Relaxed structures from a DFT study of interstitial H in La2O3 (P-3m1)

They can include metastable forms, forms that only their symmetry keeps from distorting, and reference structures, such as a clean host or a free molecule. Many lattices were held, and may come from another functional. Learned potentials proposed many of the starting structures, and made any amorphous part.

A supercell with the defect (1 H, 28 La and 42 O atoms, charge +1), relaxed in HSE06:
71
Lattice="9.8381 -3.408 0 1.9676 -10.224 -6.127 -1.9676 10.224 -6.127" pbc="T T T"
O 9.776 -3.38 -12.182
La 7.836 -4.561 -10.696
La 1.996 -1.153 -10.693
La 5.92 -1.162 -10.748
La 0.018 2.317 -10.706
O 9.839 -5.668 -10.092
O 3.923 -2.277 -10.113
O 7.912 -2.278 -10.104
O 1.967 1.128 -10.101
O 5.89 1.105 -10.089
O 5.983 -7.891 -8.348
O 9.86 -7.946 -8.288
O 3.932 -4.547 -8.311
O 7.872 -4.53 -8.275
O 5.91 -1.183 -8.32
O 1.969 -1.134 -8.308
O 7.863 2.164 -8.337
O 0.017 2.261 -8.298
O 3.94 2.274 -8.292
La 5.879 1.069 -7.655
La 7.794 4.332 -7.672
La 7.891 -9.083 -7.644
La 1.982 -5.694 -7.644
La 9.846 -5.684 -7.638
La 5.905 -5.642 -7.623
La 3.923 -2.284 -7.632
La 7.882 -2.25 -7.639
La 1.988 1.137 -7.643
La 0.03 4.524 -7.625
La 3.914 4.563 -7.646
O 5.921 -10.167 -6.174
O 3.989 -6.83 -6.189
O 3.956 -0.014 -6.156
O 1.972 3.426 -6.155
O 9.831 -10.213 -6.127
O 7.876 -6.813 -6.101
O 1.985 -3.375 -6.125
O 5.835 -3.394 -6.086
O 7.879 -0.059 -6.129
O 0.029 -0.02 -6.058
O 5.932 3.371 -6.139
O -0.048 6.734 -6.138
O 3.938 6.842 -6.124
La 3.981 2.283 -4.651
La 9.83 -7.999 -4.643
La 5.922 -7.946 -4.596
La 7.871 -4.56 -4.583
La 3.937 -4.481 -4.581
La 1.898 -1.114 -4.57
La 5.869 -1.139 -4.603
La -0.011 2.247 -4.587
La 7.887 2.257 -4.596
La 1.959 5.66 -4.612
O 2.001 -5.679 -3.97
O 5.92 1.123 -3.964
O 2.022 1.163 -3.954
O 3.936 4.555 -3.97
O 5.892 -5.661 -3.937
O 9.828 -5.743 -3.933
O 7.841 -2.279 -3.942
O 3.845 -2.209 -3.878
O 0.005 4.509 -3.939
O 3.932 -4.498 -2.154
O 5.863 -1.136 -2.167
O 7.89 -4.552 -2.138
O 0.003 2.234 -2.139
O 1.78 -1.044 -1.962
La 2.111 1.289 -1.557
La 7.797 -2.252 -1.546
La 3.868 -2.226 -1.479
H 0.433 -0.255 -0.71

A supercell with the defect (1 H, 28 La and 42 O atoms, charge +1), relaxed in PBEsol:
71
Lattice="9.8381 -3.408 0 1.9676 -10.224 -6.127 -1.9676 10.224 -6.127" pbc="T T T"
O 9.786 -3.39 -12.191
La 5.925 -1.164 -10.753
La 7.839 -4.563 -10.699
La 1.991 -1.152 -10.692
La 0.019 2.315 -10.711
O 9.839 -5.671 -10.083
O 3.923 -2.272 -10.112
O 7.917 -2.282 -10.101
O 1.972 1.13 -10.099
O 5.89 1.103 -10.086
O 5.986 -7.887 -8.354
O 9.86 -7.948 -8.286
O 3.93 -4.541 -8.314
O 7.872 -4.53 -8.276
O 5.914 -1.185 -8.326
O 1.966 -1.13 -8.313
O 7.86 2.159 -8.339
O 0.018 2.262 -8.303
O 3.944 2.276 -8.298
La 5.876 1.065 -7.653
La 7.779 4.33 -7.668
La 7.888 -9.088 -7.642
La 1.983 -5.695 -7.644
La 9.847 -5.685 -7.634
La 5.9 -5.64 -7.625
La 3.923 -2.278 -7.632
La 7.885 -2.25 -7.639
La 1.993 1.141 -7.643
La 0.031 4.527 -7.624
La 3.904 4.563 -7.646
O 5.935 -10.159 -6.187
O 3.984 -6.83 -6.207
O 3.96 -0.011 -6.17
O 1.977 3.434 -6.166
O 9.834 -10.217 -6.119
O 7.873 -6.814 -6.091
O 1.982 -3.358 -6.119
O 5.823 -3.385 -6.082
O 7.881 -0.069 -6.125
O 0.029 -0.026 -6.053
O 5.93 3.372 -6.131
O -0.049 6.725 -6.133
O 3.94 6.839 -6.118
La 3.984 2.286 -4.651
La 9.829 -8.002 -4.643
La 5.927 -7.945 -4.601
La 7.865 -4.565 -4.588
La 3.932 -4.469 -4.582
La 1.888 -1.114 -4.572
La 5.87 -1.143 -4.602
La -0.017 2.247 -4.591
La 7.889 2.255 -4.594
La 1.958 5.666 -4.615
O 2.002 -5.677 -3.969
O 5.919 1.121 -3.961
O 2.021 1.164 -3.953
O 3.935 4.557 -3.965
O 5.881 -5.661 -3.941
O 9.823 -5.744 -3.926
O 7.842 -2.285 -3.939
O 3.838 -2.197 -3.869
O 0.006 4.509 -3.936
O 3.928 -4.488 -2.158
O 5.867 -1.142 -2.167
O -0.002 2.24 -2.151
O 7.878 -4.559 -2.148
O 1.764 -1.038 -1.938
La 2.105 1.299 -1.558
La 7.806 -2.262 -1.545
La 3.866 -2.218 -1.472
H 0.503 -0.298 -0.698

A supercell with the defect (1 H, 28 La and 42 O atoms, charge +1), relaxed in RPBE:
71
Lattice="9.8381 -3.408 0 1.9676 -10.224 -6.127 -1.9676 10.224 -6.127" pbc="T T T"
O 9.782 -3.38 -12.188
La 5.923 -1.161 -10.758
La 7.837 -4.564 -10.711
La 1.996 -1.152 -10.709
La 0.021 2.32 -10.72
O 9.84 -5.67 -10.099
O 3.927 -2.275 -10.117
O 7.915 -2.281 -10.112
O 1.97 1.129 -10.107
O 5.893 1.106 -10.094
O 5.988 -7.887 -8.344
O 9.86 -7.948 -8.282
O 3.935 -4.543 -8.304
O 7.875 -4.53 -8.276
O 5.912 -1.184 -8.315
O 1.968 -1.133 -8.307
O 7.864 2.158 -8.334
O 0.018 2.263 -8.297
O 3.943 2.274 -8.284
La 7.793 4.332 -7.664
La 7.892 -9.085 -7.633
La 1.985 -5.691 -7.632
La 9.847 -5.683 -7.63
La 5.909 -5.638 -7.613
La 3.923 -2.281 -7.625
La 7.886 -2.254 -7.63
La 1.987 1.136 -7.633
La 5.881 1.068 -7.644
La 0.031 4.523 -7.614
La 3.917 4.564 -7.635
O 5.925 -10.167 -6.171
O 3.985 -6.818 -6.178
O 3.949 -0.022 -6.153
O 9.837 -10.217 -6.126
O 7.876 -6.808 -6.102
O 1.983 -3.374 -6.124
O 5.85 -3.394 -6.087
O 7.881 -0.052 -6.125
O 0.025 -0.018 -6.068
O 1.97 3.419 -6.149
O 5.927 3.372 -6.136
O -0.041 6.741 -6.138
O 3.937 6.834 -6.122
La 9.833 -7.996 -4.654
La 3.98 2.283 -4.662
La 5.924 -7.945 -4.603
La 7.873 -4.558 -4.595
La 3.938 -4.484 -4.591
La 1.903 -1.115 -4.582
La 5.871 -1.142 -4.611
La -0.008 2.25 -4.597
La 7.887 2.254 -4.604
La 1.961 5.663 -4.622
O 2.002 -5.675 -3.973
O 5.92 1.12 -3.969
O 2.023 1.161 -3.956
O 3.935 4.554 -3.974
O 5.894 -5.661 -3.941
O 9.831 -5.742 -3.937
O 7.846 -2.278 -3.945
O 3.845 -2.209 -3.88
O 0.007 4.511 -3.942
O 5.863 -1.139 -2.159
O 7.892 -4.552 -2.133
O 3.933 -4.499 -2.148
O 0.006 2.237 -2.134
O 1.777 -1.041 -1.952
La 7.805 -2.253 -1.536
La 3.867 -2.227 -1.467
La 2.111 1.292 -1.548
H 0.457 -0.269 -0.717

A supercell with the defect (1 H, 28 La and 42 O atoms, charge +1), relaxed in r2SCAN:
71
Lattice="9.8381 -3.408 0 1.9676 -10.224 -6.127 -1.9676 10.224 -6.127" pbc="T T T"
O 9.779 -3.381 -12.186
La 5.92 -1.159 -10.757
La 7.837 -4.564 -10.711
La 1.998 -1.153 -10.71
La 0.019 2.319 -10.72
O 9.84 -5.669 -10.099
O 3.927 -2.276 -10.113
O 7.913 -2.281 -10.112
O 1.967 1.128 -10.106
O 5.893 1.108 -10.092
O 5.983 -7.89 -8.344
O 9.86 -7.948 -8.285
O 3.936 -4.545 -8.305
O 7.875 -4.531 -8.28
O 5.912 -1.181 -8.317
O 1.97 -1.135 -8.31
O 7.864 2.164 -8.335
O 0.016 2.262 -8.3
O 3.94 2.273 -8.286
La 7.797 4.335 -7.665
La 7.892 -9.083 -7.634
La 1.984 -5.69 -7.632
La 9.847 -5.682 -7.632
La 5.911 -5.639 -7.615
La 3.924 -2.281 -7.627
La 7.884 -2.256 -7.631
La 1.984 1.134 -7.634
La 5.882 1.071 -7.645
La 0.028 4.521 -7.617
La 3.918 4.563 -7.634
O 5.923 -10.17 -6.166
O 3.986 -6.816 -6.171
O 9.836 -10.217 -6.128
O 7.875 -6.809 -6.106
O 1.981 -3.378 -6.124
O 5.858 -3.394 -6.09
O 0.023 -0.016 -6.071
O 3.946 -0.022 -6.149
O 7.881 -0.047 -6.125
O 1.969 3.417 -6.146
O 5.926 3.371 -6.138
O -0.038 6.745 -6.138
O 3.93 6.833 -6.126
La 9.833 -7.994 -4.653
La 3.978 2.283 -4.661
La 5.921 -7.944 -4.602
La 7.873 -4.555 -4.594
La 3.938 -4.49 -4.59
La 1.907 -1.116 -4.577
La 5.871 -1.141 -4.61
La -0.006 2.251 -4.595
La 7.887 2.254 -4.603
La 1.961 5.662 -4.62
O 1.999 -5.675 -3.971
O 5.919 1.122 -3.966
O 2.021 1.161 -3.953
O 3.936 4.553 -3.972
O 5.898 -5.66 -3.937
O 9.83 -5.74 -3.936
O 7.846 -2.275 -3.941
O 3.851 -2.215 -3.882
O 0.006 4.512 -3.938
O 3.932 -4.505 -2.151
O 5.863 -1.137 -2.161
O 7.895 -4.55 -2.131
O 0.008 2.235 -2.131
O 1.785 -1.045 -1.966
La 3.871 -2.233 -1.469
La 7.803 -2.249 -1.534
La 2.112 1.286 -1.548
H 0.434 -0.254 -0.721
